Relaxed structures: R-3m RbLuO2(10-14) on P2/c ZnWO4(110)

3 cells of RbLuO2(10-14) on 2 of ZnWO4(110), with [20-2-1] along [1-10]; the film is strained by −2.2% and −2.9% in the plane and +1.7% along its normal. The learned potential PET-MAD placed the film on the substrate, for up to three pairs of terminations. DFT then relaxed up to 6 Å on each side of the interface, with the rest of the substrate held and the rest of the film rigid, and the same atoms of each slab alone.

The interface (24 Lu, 128 O, 24 Rb, 20 W and 20 Zn atoms), relaxed in r2SCAN+rVV10:
216
Lattice="-0.0391 7.3543 0 -9.8166 0 0 0 0 53.76" pbc="T T F"
O -6.193 1.726 7.454
O -1.285 1.726 7.454
O -5.586 4.654 7.686
O -0.678 4.654 7.686
W -6.214 3.131 8.457
W -1.306 3.131 8.457
Zn -5.754 6.286 8.553
Zn -0.846 6.286 8.553
O -7.893 3.531 8.853
O -2.985 3.531 8.853
O -9.196 0.104 8.966
O -4.288 0.104 8.966
O -5.377 2.743 10.026
O -0.469 2.743 10.026
O -6.985 6.388 10.067
O -2.077 6.388 10.067
W -8.498 0.027 10.593
W -3.589 0.027 10.593
Zn -8.591 3.642 10.671
Zn -3.683 3.642 10.671
O -9.487 5.458 10.822
O -4.578 5.458 10.822
O -7.76 1.621 10.854
O -2.852 1.621 10.854
O -5.144 0.314 11.663
O -0.236 0.314 11.663
O -6.857 4.178 11.722
O -1.949 4.178 11.722
Zn -6.064 2.11 11.893
Zn -1.155 2.11 11.893
W -6.091 5.77 11.95
W -1.183 5.77 11.95
O -7.644 6.737 12.424
O -2.736 6.737 12.424
O -9.28 3.071 12.601
O -4.372 3.071 12.601
O -5.335 5.665 13.564
O -0.427 5.665 13.564
O -6.979 1.991 13.716
O -2.071 1.991 13.716
W -8.531 2.974 14.222
W -3.623 2.974 14.222
Zn -8.55 6.631 14.239
Zn -3.642 6.631 14.239
O -7.79 4.592 14.443
O -2.881 4.592 14.443
O -9.433 1.063 14.476
O -4.525 1.063 14.476
O -5.175 3.277 15.285
O -0.266 3.277 15.285
O -6.857 7.103 15.318
O -1.949 7.103 15.318
W -6.077 1.366 15.54
W -1.168 1.366 15.54
Zn -6.096 5.064 15.523
Zn -1.188 5.064 15.523
O -7.629 2.349 16.045
O -2.72 2.349 16.045
O -9.311 6.029 16.198
O -4.403 6.029 16.198
O -5.335 1.265 17.169
O -0.427 1.265 17.169
O -7.018 4.945 17.322
O -2.11 4.945 17.322
Zn -8.55 2.23 17.844
Zn -3.642 2.23 17.844
W -8.57 5.928 17.827
W -3.662 5.928 17.827
O -7.79 0.191 18.049
O -2.881 0.191 18.049
O -9.472 4.017 18.081
O -4.564 4.017 18.081
O -6.857 2.702 18.923
O -1.949 2.702 18.923
O -5.214 6.23 18.891
O -0.305 6.23 18.891
Zn -6.096 0.663 19.128
Zn -1.188 0.663 19.128
W -6.116 4.32 19.145
W -1.208 4.32 19.145
O -7.668 5.303 19.65
O -2.759 5.303 19.65
O -9.311 1.629 19.803
O -4.403 1.629 19.803
O -5.356 4.231 20.75
O -0.479 4.235 20.765
O -7.022 0.537 20.97
O -2.112 0.516 20.954
W -3.605 1.528 21.405
Zn -8.619 5.237 21.421
Zn -3.604 5.235 21.419
W -8.607 1.511 21.452
O -7.856 3.127 21.608
O -2.854 3.131 21.651
O -4.591 6.98 21.692
O -9.508 6.997 21.781
O -5.154 1.843 22.468
O -0.297 1.838 22.567
Zn -6.093 3.573 22.553
O -6.938 5.692 22.634
O -2.025 5.667 22.683
W -6.113 7.301 22.746
Zn -1.205 3.615 22.795
W -1.215 7.283 22.949
O -4.491 4.649 23.183
O -7.601 0.973 23.306
O -9.38 4.637 23.295
O -2.745 0.935 23.365
O -6.913 3.436 24.342
O -5.4 0.068 24.413
O -0.558 7.118 24.526
O -2.14 3.489 24.62
W -3.591 4.528 24.722
W -8.228 4.579 24.681
Zn -3.574 0.805 25.187
Zn -7.324 0.908 25.254
O -7.673 6.151 25.343
O -3.241 6.141 25.386
O -4.749 3.778 25.798
O -9.095 3.772 25.963
O -7.036 1.411 27.017
O -3.68 1.353 26.999
Rb -5.442 6.222 27.248
Rb -2.014 6.238 27.686
O -0.428 1.225 27.835
Lu -5.332 2.766 27.759
Rb -8.732 6.232 27.765
Lu -8.699 2.667 27.906
Lu -2.036 2.587 27.992
O -6.972 4.065 28.211
O -3.667 4.046 28.263
O -0.521 4.036 28.315
O -5.347 2.501 29.951
O -2.119 2.499 30.128
O -8.593 2.551 30.101
Rb -3.712 0.212 30.286
Rb -6.963 0.251 30.304
Rb -0.42 0.299 30.436
Lu -6.98 4 30.403
Lu -3.727 3.998 30.423
Lu -0.447 3.998 30.47
O -8.625 5.422 30.731
O -5.358 5.426 30.745
O -2.09 5.42 30.749
O -6.992 3.966 32.677
O -3.719 3.966 32.677
O -0.447 3.966 32.677
Rb -8.611 1.74 32.966
Rb -5.339 1.74 32.966
Rb -2.067 1.74 32.966
Lu -8.631 5.418 32.967
Lu -5.358 5.418 32.967
Lu -2.086 5.418 32.967
O -6.998 6.869 33.258
O -3.725 6.869 33.258
O -0.453 6.869 33.258
O -8.636 5.438 35.215
O -5.363 5.438 35.215
O -2.091 5.438 35.215
Rb -6.983 3.212 35.504
Rb -3.71 3.212 35.504
Rb -0.438 3.212 35.504
Lu -7.002 6.889 35.505
Lu -3.73 6.889 35.505
Lu -0.458 6.889 35.505
O -8.602 0.986 35.796
O -5.33 0.986 35.796
O -2.058 0.986 35.796
O -7.007 6.909 37.753
O -3.735 6.909 37.753
O -0.463 6.909 37.753
Lu -8.607 1.006 38.043
Lu -5.335 1.006 38.043
Lu -2.063 1.006 38.043
Rb -8.627 4.683 38.043
Rb -5.354 4.683 38.043
Rb -2.082 4.683 38.043
O -6.974 2.458 38.334
O -3.702 2.458 38.334
O -0.43 2.458 38.334
O -8.612 1.026 40.291
O -5.34 1.026 40.291
O -2.068 1.026 40.291
Lu -6.979 2.478 40.581
Lu -3.707 2.478 40.581
Lu -0.434 2.478 40.581
Rb -6.998 6.154 40.581
Rb -3.726 6.154 40.581
Rb -0.454 6.154 40.581
O -8.618 3.929 40.872
O -5.346 3.929 40.872
O -2.074 3.929 40.872
O -6.981 2.464 42.826
O -3.709 2.464 42.826
O -0.437 2.464 42.826
Rb -8.604 0.32 43.194
Rb -5.332 0.32 43.194
Rb -2.059 0.32 43.194
Lu -8.619 3.879 43.154
Lu -5.347 3.879 43.154
Lu -2.074 3.879 43.154
O -6.986 5.384 43.39
O -3.714 5.384 43.39
O -0.441 5.384 43.39
O -8.622 3.939 45.398
O -5.349 3.939 45.398
O -2.077 3.939 45.398
Lu -6.986 5.479 45.52
Lu -3.714 5.479 45.52
Lu -0.442 5.479 45.52
O -8.623 6.838 45.852
O -5.351 6.838 45.852
O -2.079 6.838 45.852
Rb -6.97 1.758 46.262
Rb -3.697 1.758 46.262
Rb -0.425 1.758 46.262

The strained slab of R-3m RbLuO2(10-14) alone (24 Lu, 48 O and 24 Rb atoms), relaxed in r2SCAN+rVV10:
96
Lattice="-0.0391 7.3543 0 -9.8166 0 0 0 0 32" pbc="T T F"
Rb -8.64 6.152 6.63
Rb -5.367 6.151 6.646
Rb -2.095 6.152 6.636
O -6.984 1.1 6.969
O -3.712 1.1 6.97
O -0.44 1.1 6.969
Lu -8.621 2.453 7.307
Lu -5.349 2.453 7.307
Lu -2.076 2.453 7.307
O -6.987 3.957 7.415
O -3.715 3.957 7.416
O -0.443 3.958 7.415
O -8.622 2.549 9.406
O -5.35 2.549 9.406
O -2.077 2.549 9.407
Rb -6.966 0.25 9.624
Rb -3.693 0.251 9.624
Rb -0.42 0.251 9.625
Lu -6.989 4.038 9.662
Lu -3.716 4.038 9.662
Lu -0.444 4.039 9.661
O -8.627 5.438 9.963
O -5.354 5.438 9.962
O -2.082 5.438 9.962
O -6.989 3.994 11.907
O -3.717 3.994 11.907
O -0.444 3.994 11.907
Rb -8.608 1.768 12.197
Rb -5.336 1.768 12.197
Rb -2.064 1.768 12.197
Lu -8.628 5.446 12.197
Lu -5.356 5.446 12.197
Lu -2.083 5.446 12.197
O -6.995 6.897 12.488
O -3.723 6.897 12.488
O -0.45 6.897 12.488
O -8.633 5.465 14.445
O -5.36 5.465 14.445
O -2.088 5.465 14.445
Rb -6.98 3.24 14.735
Rb -3.708 3.24 14.735
Rb -0.435 3.24 14.735
Lu -6.999 6.917 14.736
Lu -3.727 6.917 14.736
Lu -0.455 6.917 14.736
O -8.6 1.014 15.026
O -5.327 1.014 15.026
O -2.055 1.014 15.026
O -7.004 6.937 16.984
O -3.732 6.937 16.984
O -0.46 6.937 16.984
Lu -8.604 1.034 17.274
Lu -5.332 1.034 17.274
Lu -2.06 1.034 17.274
Rb -8.624 4.711 17.273
Rb -5.352 4.711 17.273
Rb -2.079 4.711 17.273
O -6.971 2.486 17.564
O -3.699 2.486 17.564
O -0.427 2.486 17.564
O -8.609 1.054 19.522
O -5.337 1.054 19.522
O -2.065 1.054 19.522
Lu -6.976 2.506 19.812
Lu -3.704 2.506 19.812
Lu -0.432 2.506 19.812
Rb -6.996 6.182 19.811
Rb -3.723 6.182 19.811
Rb -0.451 6.182 19.811
O -8.615 3.957 20.103
O -5.343 3.957 20.103
O -2.071 3.957 20.103
O -6.978 2.492 22.056
O -3.706 2.492 22.056
O -0.434 2.492 22.056
Rb -8.601 0.347 22.425
Rb -5.329 0.347 22.425
Rb -2.057 0.347 22.425
Lu -8.616 3.907 22.385
Lu -5.344 3.907 22.385
Lu -2.072 3.907 22.385
O -6.983 5.412 22.621
O -3.711 5.412 22.621
O -0.439 5.412 22.621
O -8.619 3.967 24.628
O -5.347 3.967 24.628
O -2.075 3.967 24.628
Lu -6.984 5.506 24.751
Lu -3.711 5.506 24.751
Lu -0.439 5.506 24.751
O -8.62 6.866 25.083
O -5.348 6.866 25.083
O -2.076 6.866 25.083
Rb -6.967 1.786 25.493
Rb -3.694 1.786 25.493
Rb -0.422 1.786 25.493

The interface (24 Lu, 128 O, 24 Rb, 20 W and 20 Zn atoms), relaxed in r2SCAN+rVV10:
216
Lattice="-0.0391 7.3543 0 -9.8166 0 0 0 0 53.76" pbc="T T F"
O -9.085 0.321 7.037
O -4.176 0.321 7.037
O -6.92 6.488 8.267
O -2.012 6.488 8.267
W -8.402 0.09 8.567
W -3.494 0.09 8.567
O -7.724 1.824 8.918
O -2.816 1.824 8.918
O -9.292 5.501 8.953
O -4.384 5.501 8.953
Zn -8.389 3.778 9.146
Zn -3.481 3.778 9.146
O -5.066 0.366 9.751
O -0.158 0.366 9.751
O -6.588 4.178 9.755
O -1.679 4.178 9.755
W -5.995 5.893 10.038
W -1.087 5.893 10.038
Zn -6.116 2.008 10.124
Zn -1.208 2.008 10.124
O -7.509 6.775 10.657
O -2.6 6.775 10.657
O -9.284 3.026 10.773
O -4.375 3.026 10.773
O -5.266 5.697 11.682
O -0.357 5.697 11.682
O -6.985 1.99 11.899
O -2.077 1.99 11.899
W -8.535 2.971 12.417
W -3.626 2.971 12.417
Zn -8.522 6.643 12.357
Zn -3.614 6.643 12.357
O -7.772 4.571 12.605
O -2.864 4.571 12.605
O -9.439 1.061 12.658
O -4.531 1.061 12.658
O -5.175 3.277 13.456
O -0.266 3.277 13.456
O -6.857 7.103 13.489
O -1.949 7.103 13.489
W -6.077 1.366 13.71
W -1.168 1.366 13.71
Zn -6.096 5.064 13.694
Zn -1.188 5.064 13.694
O -7.629 2.349 14.216
O -2.72 2.349 14.216
O -9.311 6.029 14.368
O -4.403 6.029 14.368
O -5.335 1.265 15.34
O -0.427 1.265 15.34
O -7.018 4.945 15.492
O -2.11 4.945 15.492
Zn -8.55 2.23 16.015
Zn -3.642 2.23 16.015
W -8.57 5.928 15.998
W -3.662 5.928 15.998
O -7.79 0.191 16.22
O -2.881 0.191 16.22
O -9.472 4.017 16.252
O -4.564 4.017 16.252
O -6.857 2.702 17.094
O -1.949 2.702 17.094
O -5.214 6.23 17.062
O -0.305 6.23 17.062
Zn -6.096 0.663 17.299
Zn -1.188 0.663 17.299
W -6.116 4.32 17.316
W -1.208 4.32 17.316
O -7.668 5.303 17.822
O -2.759 5.303 17.822
O -9.311 1.629 17.974
O -4.403 1.629 17.974
O -5.375 4.219 18.945
O -0.466 4.219 18.945
O -7.018 0.544 19.098
O -2.11 0.544 19.098
W -8.57 1.528 19.603
W -3.662 1.528 19.603
Zn -8.589 5.184 19.62
Zn -3.681 5.184 19.62
O -7.829 3.145 19.825
O -2.92 3.145 19.825
O -9.511 6.971 19.858
O -4.603 6.971 19.858
O -5.212 1.833 20.65
O -0.293 1.846 20.685
O -6.941 5.655 20.728
O -1.978 5.662 20.73
W -6.146 7.253 20.931
W -1.242 7.278 20.902
Zn -6.169 3.608 20.96
Zn -1.22 3.626 20.975
O -7.663 0.913 21.402
O -2.744 0.893 21.407
O -4.5 4.582 21.6
O -9.37 4.655 21.797
O -5.425 7.19 22.533
O -0.461 7.224 22.547
O -7.128 3.544 22.738
O -2.213 3.472 22.691
Zn -3.715 0.761 23.144
Zn -8.576 0.912 23.109
W -3.787 4.397 23.24
O -4.647 2.488 23.384
W -8.622 4.45 23.415
O -3.107 6.069 23.506
O -9.53 2.606 23.604
O -8.034 6.121 23.9
Zn -1.345 6.485 24.215
O -2.061 1.082 24.264
O -7.059 1.229 24.32
O -5.245 4.638 24.385
O -0.442 4.763 24.511
W -6.139 2.809 24.609
W -1.382 2.771 24.611
O -2.832 3.79 25.055
O -7.609 3.797 25.166
Zn -7.019 6.914 25.422
O -5.274 2.353 26.037
O -0.803 2.37 26.186
O -6.451 7.208 27.128
Rb -4.582 4.864 27.268
Rb -1.362 4.82 27.611
Rb -7.955 4.718 27.795
O -9.589 7.16 27.82
O -3.077 7.226 27.77
Lu -4.597 1.314 28.063
Lu -1.362 1.192 28.155
Lu -7.977 1.198 28.252
O -3.025 2.679 28.395
O -9.484 2.626 28.527
O -6.345 2.598 28.474
O -4.651 1.151 30.227
O -7.898 1.089 30.349
O -1.385 1.168 30.315
Rb -6.266 6.174 30.511
Rb -3.031 6.225 30.452
Lu -6.271 2.618 30.646
Lu -3.015 2.642 30.625
Rb -9.599 6.217 30.567
Lu -9.565 2.627 30.681
O -7.914 4.043 30.944
O -1.377 4.04 30.942
O -4.654 4.04 30.953
O -9.555 2.591 32.883
O -6.283 2.591 32.883
O -3.011 2.591 32.883
Rb -7.902 0.364 33.172
Rb -4.63 0.364 33.172
Rb -1.358 0.364 33.172
Lu -7.922 4.042 33.173
Lu -4.65 4.042 33.173
Lu -1.377 4.042 33.173
O -9.561 5.494 33.464
O -6.289 5.494 33.464
O -3.017 5.494 33.464
O -7.927 4.062 35.421
O -4.654 4.062 35.421
O -1.382 4.062 35.421
Rb -9.546 1.836 35.711
Rb -6.274 1.836 35.711
Rb -3.002 1.836 35.711
Lu -9.566 5.514 35.711
Lu -6.293 5.514 35.711
Lu -3.021 5.514 35.711
O -7.933 6.965 36.002
O -4.66 6.965 36.002
O -1.388 6.965 36.002
O -9.571 5.533 37.959
O -6.298 5.533 37.959
O -3.026 5.533 37.959
Rb -7.918 3.307 38.249
Rb -4.646 3.307 38.249
Rb -1.373 3.307 38.249
Lu -7.937 6.985 38.249
Lu -4.665 6.985 38.249
Lu -1.393 6.985 38.249
O -9.537 1.082 38.54
O -6.265 1.082 38.54
O -2.993 1.082 38.54
O -7.942 7.005 40.497
O -4.67 7.005 40.497
O -1.398 7.005 40.497
Lu -9.542 1.102 40.787
Lu -6.27 1.102 40.787
Lu -2.998 1.102 40.787
Rb -9.562 4.779 40.787
Rb -6.29 4.779 40.787
Rb -3.017 4.779 40.787
O -7.909 2.553 41.078
O -4.637 2.553 41.078
O -1.365 2.553 41.078
O -9.544 1.088 43.032
O -6.272 1.088 43.032
O -3 1.088 43.032
Lu -7.91 2.503 43.36
Lu -4.638 2.503 43.36
Lu -1.366 2.503 43.36
Rb -7.934 6.298 43.4
Rb -4.662 6.298 43.4
Rb -1.39 6.298 43.4
O -9.549 4.009 43.596
O -6.277 4.009 43.596
O -3.005 4.009 43.596
O -7.913 2.563 45.603
O -4.641 2.563 45.603
O -1.368 2.563 45.603
Lu -9.55 4.103 45.726
Lu -6.278 4.103 45.726
Lu -3.005 4.103 45.726
O -7.914 5.463 46.058
O -4.642 5.463 46.058
O -1.37 5.463 46.058
Rb -9.533 0.383 46.468
Rb -6.261 0.383 46.468
Rb -2.988 0.383 46.468
